Relaxed structures: R-3m AgInO2(01-12) on Fd-3m Si(110)

3 cells of AgInO2(01-12) on 3 of Si(110), with [01-1-1] along [1-1-2]; the film is strained by +1.1% and −4.3% in the plane and +1.3% along its normal. The learned potential PET-MAD placed the film on the substrate, for up to three pairs of terminations. DFT then relaxed up to 6 Å on each side of the interface, with the rest of the substrate held and the rest of the film rigid, and the same atoms of each slab alone.

The strained slab of R-3m AgInO2(01-12) alone (27 Ag, 27 In and 54 O atoms), relaxed in r2SCAN+rVV10:
108
Lattice="3.8403 5.431 0 -7.6806 5.431 0 0 0 38.4" pbc="T T F"
O -0.591 3.224 7.619
O -3.151 5.035 7.619
O -5.711 6.845 7.619
In 0.013 1.363 8.273
In -2.547 3.174 8.273
Ag 0.543 4.828 8.326
In -5.107 4.984 8.273
Ag -2.017 6.638 8.326
Ag -4.577 8.449 8.326
O 1.738 6.518 8.74
O -0.822 8.328 8.74
O -3.382 10.139 8.74
O 0.192 1.616 10.405
O -2.368 3.427 10.405
O -4.928 5.237 10.405
In -1.869 1.416 10.936
In -4.429 3.226 10.936
In -6.99 5.037 10.936
Ag 1.336 3.232 11.019
Ag -1.224 5.042 11.019
Ag -3.785 6.852 11.019
O 2.489 4.864 11.56
O -0.072 6.674 11.56
O -2.632 8.484 11.56
O -1.573 1.846 13.072
O -4.133 3.657 13.072
O -6.693 5.467 13.072
Ag -0.414 3.461 13.693
Ag -2.974 5.271 13.693
In 2.784 5.273 13.692
Ag -5.534 7.082 13.693
In 0.224 7.083 13.692
In -2.336 8.894 13.692
O 0.739 5.08 14.312
O -1.821 6.89 14.312
O -4.381 8.701 14.312
O 3.072 5.699 15.825
O 0.512 7.51 15.825
O -2.048 9.32 15.825
Ag 0.39 1.883 16.446
Ag -2.17 3.693 16.446
Ag -4.73 5.504 16.446
In 1.029 5.506 16.445
In -1.532 7.316 16.445
In -4.092 9.126 16.445
O 1.544 3.502 17.065
O -1.016 5.313 17.065
O -3.577 7.123 17.065
O 1.317 5.932 18.578
O -1.244 7.742 18.578
O -3.804 9.553 18.578
Ag -1.365 2.116 19.199
Ag -3.925 3.926 19.199
In 1.833 3.928 19.197
Ag -6.486 5.736 19.199
In -0.727 5.738 19.197
In -3.287 7.549 19.197
O -0.212 3.735 19.818
O -2.772 5.545 19.818
O -5.332 7.356 19.818
O 2.121 4.354 21.331
O -0.439 6.165 21.331
O -2.999 7.975 21.331
Ag -0.561 0.538 21.951
Ag -3.121 2.348 21.951
Ag -5.681 4.159 21.951
In 0.077 4.16 21.95
In -2.483 5.971 21.95
In -5.043 7.781 21.95
O 0.593 2.157 22.57
O -1.967 3.967 22.57
O -4.528 5.778 22.57
O 0.365 4.587 24.083
O -2.195 6.397 24.083
O -4.755 8.208 24.083
In 0.882 2.583 24.703
In -1.678 4.393 24.703
In -4.238 6.204 24.703
Ag 1.524 6.202 24.704
Ag -1.036 8.012 24.704
Ag -3.596 9.822 24.704
O -1.163 2.39 25.323
O -3.723 4.2 25.323
O -6.283 6.01 25.323
O 1.178 2.994 26.827
O -1.383 4.805 26.827
O -3.943 6.615 26.827
Ag 2.335 4.624 27.377
Ag -0.226 6.434 27.377
Ag -2.786 8.245 27.377
In -0.86 2.827 27.461
In -3.42 4.637 27.461
In -5.98 6.448 27.461
O -0.362 0.815 27.983
O -2.922 2.625 27.983
O -5.483 4.435 27.983
O -0.628 3.157 29.652
O -3.189 4.968 29.652
O -5.749 6.778 29.652
In -0.183 1.069 30.121
In -2.744 2.879 30.121
In -5.304 4.689 30.121
Ag 0.569 4.848 30.079
Ag -1.992 6.658 30.079
Ag -4.552 8.469 30.079
O 1.705 6.454 30.792
O -0.855 8.264 30.792
O -3.415 10.075 30.792
